Relaxed surfaces of Zr2PTe (R3m)

Miller indices refer to the conventional cell with roughly a = 3.8 Å, c = 20.4 Å. A slab's termination, or an adsorbate's site, needn't be the most stable one. Unless it was free, the lattice is the bulk crystal's, which may come from another functional.

A (0001) slab (4 P, 4 Te and 8 Zr atoms), relaxed in r2SCAN with the first 6 atoms held:
16
Lattice="3.8274 0 0 0 6.6293 0 0 0 28.5892" pbc="T T F"
Zr 0 0 12.207
Zr 1.914 3.315 12.207
Te 0 2.21 14.295
Te 1.914 5.524 14.295
Zr 0 0 16.309
Zr 1.914 3.315 16.309
Te 0 6.581 7.516
Zr 1.914 1.05 9.436
Zr 0 4.449 9.522
P 0 2.208 10.799
P 1.914 5.521 10.791
P 1.914 1.116 17.556
P 0 4.406 17.767
Zr 1.914 5.639 18.929
Zr 0 2.105 18.98
Te 1.914 1.111 20.986

A (0001) slab (2 P, 2 Te and 4 Zr atoms), relaxed in r2SCAN with the first 3 atoms held:
8
Lattice="3.8274 0 0 -1.9137 3.3146 0 0 0 26.502" pbc="T T F"
P 0 2.21 10.853
Zr 0 0 12.207
Te 0 2.21 14.295
Te 0 0 7.514
Zr 1.914 1.105 9.401
Zr 0 0 16.284
P 1.914 1.105 17.673
Zr 0 2.21 18.906

A (01-15) slab (6 P, 6 Te and 12 Zr atoms), relaxed in r2SCAN with the first 8 atoms held:
24
Lattice="3.8274 0 0 1.9137 8.757 0 0 0 28.273" pbc="T T F"
Te 3.827 7.979 12.644
P 1.914 3.218 13.044
Zr 3.827 4.966 13.042
Zr 3.827 1.483 13.057
Te 1.914 5.888 15.216
P 3.827 1.127 15.616
Zr 1.914 2.875 15.613
Zr 3.827 8.149 15.629
Te 1.914 3.362 7.416
P 1.914 7.341 7.748
Zr 3.827 5.559 8.014
Zr 1.914 0.267 8.172
Te 3.827 1.302 10.096
Zr 1.914 3.583 10.437
Zr 1.914 7.114 10.446
P 3.828 5.308 10.504
Te 3.827 3.775 17.756
P 3.827 7.805 18.116
Zr 3.827 0.82 18.261
Zr 1.914 6.006 18.261
Zr 3.827 4.051 20.532
Te 1.914 1.664 20.632
Zr 3.827 7.394 20.573
P 1.913 5.752 20.961

A (01-18) slab (14 P, 14 Te and 28 Zr atoms), relaxed in r2SCAN with the first 22 atoms held:
56
Lattice="7.6548 0 0 0 11.1488 0 0 0 29.1407" pbc="T T F"
Zr 1.914 6.4 12.464
Zr 5.741 6.4 12.464
P 0 8.092 12.852
P 3.827 8.092 12.852
Zr 1.914 9.793 13.252
Zr 5.741 9.793 13.252
Te 1.914 1.669 13.56
Te 5.741 1.669 13.56
Zr 0 3.773 14.484
Zr 3.827 3.773 14.484
P 1.914 5.464 14.872
P 5.741 5.464 14.872
Zr 0 7.165 15.272
Zr 3.827 7.165 15.272
Te 0 10.189 15.58
Te 3.827 10.189 15.58
Zr 1.914 1.145 16.504
Zr 5.741 1.145 16.504
P 0 2.836 16.892
P 3.827 2.836 16.892
Zr 1.914 4.538 17.292
Zr 5.741 4.538 17.292
Te 7.653 9.794 7.413
Zr 1.814 0.591 8.577
Zr 5.84 0.592 8.577
P 3.827 2.23 8.628
P -0.001 2.333 8.714
Te 1.94 6.864 9.449
Te 5.715 6.865 9.448
Zr 1.954 3.798 9.504
Zr 5.7 3.798 9.504
Zr 0.002 8.935 10.326
Zr 3.827 8.9 10.47
P 1.927 10.654 10.83
P 5.728 10.653 10.832
Zr 3.826 1.319 11.222
Zr 0.001 1.289 11.262
Te 0.001 4.269 11.598
Te 3.827 4.27 11.609
Te 5.74 7.508 17.532
Te 1.915 7.556 17.561
Zr 3.955 9.607 18.567
Zr 7.528 9.606 18.567
P 1.914 0.039 18.747
P 5.741 0.386 18.997
Zr 0.176 1.866 19.262
Zr 3.65 1.867 19.263
Te 3.843 4.816 19.807
Te 7.637 4.816 19.804
Zr 1.91 7.062 20.296
Zr 5.742 7.082 20.294
P 0.011 8.594 21.097
P 3.814 8.591 21.095
Zr 5.739 10.216 21.127
Zr 1.914 10.294 21.068
Te 1.913 1.891 21.79

A (01-12) slab (5 P, 5 Te and 10 Zr atoms), relaxed in r2SCAN with the first 7 atoms held:
20
Lattice="3.8274 0 0 0 7.1449 0 0 0 29.3047" pbc="T T F"
Zr 1.914 2.873 11.921
Te 0 0.616 12.348
Zr 0 5.092 13.804
P 1.914 3.462 14.436
Zr 0 1.848 15.073
Te 1.914 6.735 15.5
Zr 1.914 4.067 16.956
P 1.914 5.303 7.932
Zr 0 6.931 7.949
Zr 0 3.923 8.895
Te 1.914 1.665 9.111
Zr 1.914 6.177 10.569
P 0 4.497 11.314
P 0 2.454 17.611
Zr 1.914 0.833 18.252
Te 0 5.724 18.59
Zr 0 3.11 20.162
P 1.914 1.491 20.847
Zr 0 6.932 21.099
Te 1.914 4.821 21.973

A (0001) slab (6 P, 6 Te and 12 Zr atoms), relaxed in r2SCAN with the first 9 atoms held:
24
Lattice="6.6293 0 0 3.3146 5.7411 0 0 0 28.5892" pbc="T T F"
Zr 0 0 12.207
Zr 3.315 1.914 12.207
Zr 6.629 3.827 12.207
Te 2.21 0 14.295
Te 5.524 1.914 14.295
Te 2.21 3.827 14.295
Zr 0 0 16.309
Zr 3.315 1.914 16.309
Zr 6.629 3.827 16.309
Te 6.63 0.003 7.49
Te 3.317 1.916 7.49
Zr 4.476 0.098 9.446
Zr 1.161 1.824 9.447
Zr 4.314 3.831 9.447
P 5.536 1.934 10.796
P 8.819 3.829 10.796
P 5.536 5.724 10.796
P 7.733 5.74 17.526
P 1.106 1.916 17.741
P 4.421 3.829 17.741
Zr 2.33 0.003 18.911
Zr 5.465 1.81 18.905
Zr 8.782 3.933 18.911
Te 4.42 0 21
